Relaxed point defects in Ca4Bi2O9 (P-3c1)

Each is one defect in a periodic cell, named by the atoms that it adds and removes. Nearby atoms may have rearranged, and its site needn't be the most stable one. Unless it was free, the lattice is the bulk crystal's, which may come from another functional.

One interstitial H atom (Bi12Ca24HO54, charge +1), loosely relaxed in r2SCAN:
91
Lattice="8.6294 4.9822 0 0 9.9643 0 0 0 15.1225" pbc="T T T"
Ca 2.874 8.318 0.338
Ca 5.739 13.275 0.334
Ca 8.621 8.523 0.434
O 0.946 1.491 1.111
O 3.615 3.28 1.291
O 6.712 5.162 1.33
O 1.043 5.283 1.32
O 3.997 6.532 1.316
O 0.748 8.261 1.3
O 6.511 8.265 1.321
O 3.855 10.192 1.286
O 6.864 11.475 1.297
Bi 2.9 5.01 2.202
Bi 8.586 4.967 2.198
Bi 5.722 9.985 2.191
Ca 2.854 1.681 2.865
Ca 5.75 6.668 2.933
Ca 8.626 11.637 2.918
O 2.086 3.657 3.746
O 1.534 9.988 3.727
O 4.427 4.993 3.777
O 2.108 6.339 3.78
O 7.862 6.34 3.759
O 4.954 8.644 3.764
O 7.282 9.977 3.764
O 4.944 11.323 3.761
O 7.847 13.609 3.788
Ca 5.74 3.326 4.645
Ca 2.862 8.326 4.642
Ca 8.621 8.323 4.648
Bi 2.869 4.995 5.36
Bi 8.623 4.997 5.361
Bi 5.741 9.971 5.354
O 0.765 1.731 6.229
O 3.972 3.47 6.231
O 0.994 4.797 6.224
O 6.752 4.801 6.231
O 3.639 6.713 6.232
O 6.847 8.442 6.223
O 1.104 8.459 6.23
O 3.873 9.776 6.233
O 6.509 11.689 6.227
Ca 2.88 1.67 7.202
Ca 5.745 6.651 7.203
Ca 8.625 11.635 7.191
Ca 0 3.336 7.883
Ca 5.74 3.317 7.885
Ca 2.882 8.299 7.891
O 2.104 3.256 8.879
O 4.759 5.168 8.882
O 1.776 6.495 8.859
O 7.526 6.523 8.871
O 4.99 8.244 8.888
O 1.88 10.172 8.862
O 7.623 10.161 8.865
O 4.648 11.49 8.881
O 7.854 13.231 8.86
Bi 0.004 0.005 9.693
Bi 2.88 4.975 9.745
Bi 5.759 9.967 9.751
Ca 0.007 6.623 10.434
Ca 5.764 6.643 10.45
Ca 2.881 11.615 10.458
O 0.844 8.597 11.249
O 1.331 4.986 11.341
O 7.11 4.981 11.349
O 3.675 6.302 11.329
O 4.226 9.969 11.339
O 6.549 11.299 11.34
O 0.765 1.332 11.368
O 3.629 3.626 11.351
O 6.55 8.606 11.366
Ca 0.04 3.343 12.225
Ca 5.734 3.316 12.186
Ca 2.944 8.278 12.184
Bi 0.076 9.837 12.821
Bi 2.886 4.992 12.924
Bi 5.773 9.968 12.925
O 1.755 3.497 13.831
O 4.767 4.798 13.793
O 2.12 6.722 13.78
O 4.677 8.437 13.803
O 1.907 9.75 13.759
O 7.645 9.759 13.811
O 4.997 11.691 13.787
O 7.539 13.41 13.759
O 8.051 6.556 14.042
Ca 2.884 1.682 14.735
Ca 5.73 6.644 14.827
Ca 0.015 6.676 14.767
H 8.627 6.335 14.86

One interstitial H atom (Bi12Ca24HO54, charge -1), loosely relaxed in r2SCAN:
91
Lattice="8.6294 4.9822 0 0 9.9643 0 0 0 15.1225" pbc="T T T"
Ca 2.859 8.202 0.268
Ca 0.044 3.322 0.353
Ca 5.78 13.264 0.368
O 3.316 10.174 1.249
O 1.059 1.5 1.349
O 3.639 3.247 1.321
O 1.057 5.203 1.287
O 4.012 6.496 1.301
O 6.689 8.076 1.321
O 0.827 8.294 1.337
H 2.334 10.369 1.277
O 7.024 11.611 1.269
O 6.734 5.109 1.365
Bi 5.81 9.951 2.062
Bi 2.904 4.987 2.197
Bi 8.592 4.961 2.253
Ca 0.011 6.641 2.89
Ca 5.759 6.68 2.922
Ca 2.897 1.722 3.016
O 2.058 3.682 3.784
O 4.432 4.96 3.781
O 7.829 6.312 3.834
O 2.139 6.35 3.772
O 1.542 10.003 3.827
O 7.287 10.011 3.771
O 7.88 13.582 3.833
O 5.006 8.535 3.937
O 4.875 11.336 3.945
Ca 8.578 8.338 4.645
Ca 2.89 8.332 4.671
Ca 5.766 13.272 4.68
Bi 5.726 9.973 5.347
Bi 0.01 0.014 5.398
Bi 2.872 5.001 5.362
O 1.003 4.802 6.239
O 0.78 1.744 6.257
O 3.98 3.496 6.265
O 6.764 4.809 6.274
O 3.621 6.702 6.275
O 1.1 8.447 6.28
O 6.887 8.497 6.295
O 3.88 9.751 6.323
O 6.508 11.681 6.297
Ca 5.754 6.693 7.185
Ca 2.906 11.632 7.195
Ca 8.615 11.624 7.205
Ca 0.013 3.337 7.887
Ca 5.759 3.339 7.893
Ca 2.876 8.314 7.901
O 2.128 3.272 8.868
O 4.766 5.201 8.875
O 1.767 6.518 8.878
O 7.526 6.525 8.864
O 4.985 8.257 8.904
O 1.885 10.178 8.875
O 7.65 10.163 8.913
O 4.658 11.522 8.904
O 7.867 13.235 8.877
Bi 0.006 0.017 9.728
Bi 2.889 4.996 9.728
Bi 5.764 9.983 9.75
Ca 2.881 1.679 10.455
Ca 5.772 6.65 10.456
Ca 0.015 6.66 10.469
O 0.771 1.369 11.306
O 3.674 3.656 11.324
O 1.35 4.99 11.314
O 7.09 4.979 11.318
O 3.667 6.345 11.314
O 0.799 8.645 11.305
O 6.529 8.628 11.338
O 4.22 9.996 11.349
O 6.547 11.314 11.35
Ca 0.01 3.345 12.197
Ca 5.767 3.329 12.218
Ca 2.898 8.326 12.177
Bi 0.017 0.014 12.894
Bi 2.901 5.009 12.895
Bi 5.776 9.962 12.926
O 2.093 6.72 13.73
O 1.895 9.796 13.739
O 1.776 3.499 13.756
O 4.76 4.797 13.791
O 7.898 6.712 13.774
O 4.672 8.446 13.819
O 7.646 9.778 13.79
O 5.008 11.675 13.816
O 7.539 13.451 13.779
Ca 2.885 1.728 14.661
Ca 5.832 6.635 14.832
Ca 8.625 11.65 14.785

One interstitial H atom (Bi12Ca24HO54, atomic moments summing to 0.9 μB), loosely relaxed in r2SCAN:
91
Lattice="8.6294 4.9822 0 0 9.9643 0 0 0 15.1225" pbc="T T T"
Ca 2.891 8.33 0.319
Ca 5.748 13.258 0.309
Ca 8.607 8.539 0.434
O 0.972 1.523 1.177
O 3.628 3.283 1.31
O 6.723 5.16 1.326
O 1.049 5.287 1.337
O 4.003 6.537 1.331
O 0.763 8.268 1.305
O 6.509 8.27 1.348
O 3.86 10.192 1.309
O 6.868 11.472 1.317
Bi 2.907 5.012 2.205
Bi 8.597 4.974 2.196
Bi 5.723 9.989 2.208
Ca 2.847 1.684 2.869
Ca 0.004 6.663 2.92
Ca 5.757 6.663 2.933
O 1.536 9.985 3.743
O 2.092 3.661 3.757
O 4.431 4.997 3.787
O 2.113 6.339 3.789
O 7.863 6.337 3.769
O 4.968 8.637 3.785
O 7.287 9.99 3.783
O 4.937 11.316 3.781
O 7.848 13.615 3.786
Ca 5.742 3.324 4.647
Ca 2.868 8.325 4.648
Ca 8.623 8.324 4.653
Bi 2.872 4.995 5.372
Bi 8.626 4.995 5.372
Bi 5.745 9.97 5.373
O 0.777 1.735 6.217
O 3.98 3.467 6.23
O 0.994 4.792 6.225
O 6.744 4.803 6.216
O 3.636 6.717 6.235
O 1.104 8.443 6.216
O 6.855 8.441 6.23
O 3.875 9.769 6.242
O 6.509 11.694 6.234
Ca 2.885 1.666 7.211
Ca 5.746 6.652 7.209
Ca 8.625 11.63 7.203
Ca 0.004 3.318 7.901
Ca 5.754 3.326 7.904
Ca 2.868 8.299 7.91
O 1.772 6.479 8.849
O 7.511 6.504 8.818
O 1.872 10.18 8.823
O 7.881 13.222 8.818
O 2.119 3.257 8.86
O 4.74 5.174 8.861
O 4.985 8.245 8.878
O 7.625 10.152 8.86
O 4.656 11.49 8.874
Bi -0.001 0.006 9.701
Bi 2.876 4.97 9.752
Bi 5.761 9.962 9.752
Ca 0.011 6.643 10.436
Ca 5.779 6.626 10.44
Ca 2.858 11.604 10.453
O 7.073 4.909 11.24
O 0.881 8.602 11.209
O 0.726 1.37 11.274
O 3.622 3.615 11.344
O 1.322 4.982 11.34
O 3.678 6.301 11.32
O 4.226 9.966 11.322
O 6.548 11.296 11.326
O 6.552 8.6 11.358
Ca 0.032 3.315 12.246
Ca 2.941 8.288 12.182
Ca 5.739 13.273 12.18
Bi 2.885 4.992 12.911
Bi 0.071 9.809 12.881
Bi 5.772 9.97 12.914
O 1.759 3.512 13.841
O 4.763 4.8 13.789
O 2.128 6.721 13.78
O 4.713 8.416 13.793
O 2.032 9.745 13.78
O 7.641 9.789 13.808
O 4.956 11.669 13.776
O 7.447 13.279 13.78
O 7.986 6.736 14.08
Ca 2.868 1.679 14.741
H 8.539 6.408 14.845
Ca 5.729 6.643 14.827
Ca 0.023 6.671 14.768

One O vacancy (Bi12Ca24O53), relaxed in r2SCAN:
89
Lattice="-8.6294 -4.9822 0 8.6294 -4.9822 0 0 0 15.1225" pbc="T T T"
Ca -2.847 -1.708 0.311
Ca -5.799 -6.61 0.357
Ca 0.042 -6.51 0.467
O 6.786 -4.734 1.232
O 1.052 -8.431 1.255
O -2.108 -6.704 1.339
O 3.635 -6.668 1.326
O -4.745 -4.781 1.34
O -1.765 -3.506 1.316
O 0.719 -1.698 1.316
O 1.035 -4.738 1.362
O 3.963 -3.428 1.374
Bi -0.015 -9.946 2.185
Bi -2.886 -4.986 2.21
Bi 2.892 -4.971 2.236
Ca 2.867 -8.29 2.9
Ca -0.011 -3.29 2.926
Ca -2.865 -8.29 2.953
O -7.095 -4.977 3.749
O -0.756 -8.586 3.758
O -3.65 -6.315 3.794
O 2.104 -6.313 3.794
O -1.337 -4.964 3.786
O 4.427 -4.963 3.8
O -3.662 -3.631 3.784
O 2.097 -3.634 3.799
O -0.819 -1.296 3.754
Ca -5.76 -6.622 4.653
Ca -0.001 -6.611 4.674
Ca 5.734 -6.635 4.675
Bi -0.011 -9.939 5.364
Bi -2.886 -4.956 5.382
Bi 2.866 -4.96 5.4
O 0.772 -8.234 6.219
O -1.784 -6.471 6.241
O -4.756 -5.144 6.235
O 6.748 -5.14 6.213
O 3.621 -3.239 6.242
O 1.078 -1.509 6.205
O 3.968 -6.478 6.253
O 1.001 -5.151 6.255
O -2.118 -3.249 6.252
Ca -2.892 -8.268 7.219
Ca 2.869 -8.28 7.249
Ca -0.01 -3.294 7.251
Ca -5.787 -6.598 7.919
Ca -0.016 -6.634 7.925
Ca 5.766 -6.599 7.939
O -1.15 -8.418 8.82
O 2.104 -6.653 8.89
O -3.666 -6.645 8.873
O -6.805 -4.769 8.883
O -1.006 -4.774 8.922
O 4.694 -4.757 8.853
O -3.965 -3.428 8.91
O 1.765 -3.418 8.902
O -0.739 -1.666 8.883
Bi -0.051 -9.884 9.808
Bi -2.881 -4.964 9.771
Bi 2.857 -4.945 9.759
Ca 5.723 -3.311 10.434
Ca 2.844 -8.309 10.475
Ca -0.007 -3.21 10.49
O 0.71 -8.48 11.219
O 6.983 -4.99 11.241
O 1.316 -4.892 11.346
O -2.117 -6.351 11.368
O 3.606 -6.324 11.37
O -4.424 -4.985 11.351
O -2.078 -3.676 11.374
O 3.647 -3.644 11.358
O 0.73 -1.237 11.451
Ca 0.042 -6.545 12.07
Ca -2.855 -1.664 12.2
Ca 2.849 -1.649 12.243
Bi -2.885 -5.017 12.941
Bi 2.872 -5.001 12.934
Bi 8.605 -4.981 13.092
O -3.952 -6.553 13.808
O 1.707 -6.52 13.795
O -1.023 -5.331 13.828
O 4.732 -5.193 13.827
O -3.658 -3.316 13.805
O 2.133 -3.309 13.838
O -1.138 -1.685 13.787
O -6.666 -5.238 13.855
Ca -0.01 -3.352 14.751
Ca -5.755 -3.343 14.754
Ca 5.568 -3.333 14.892
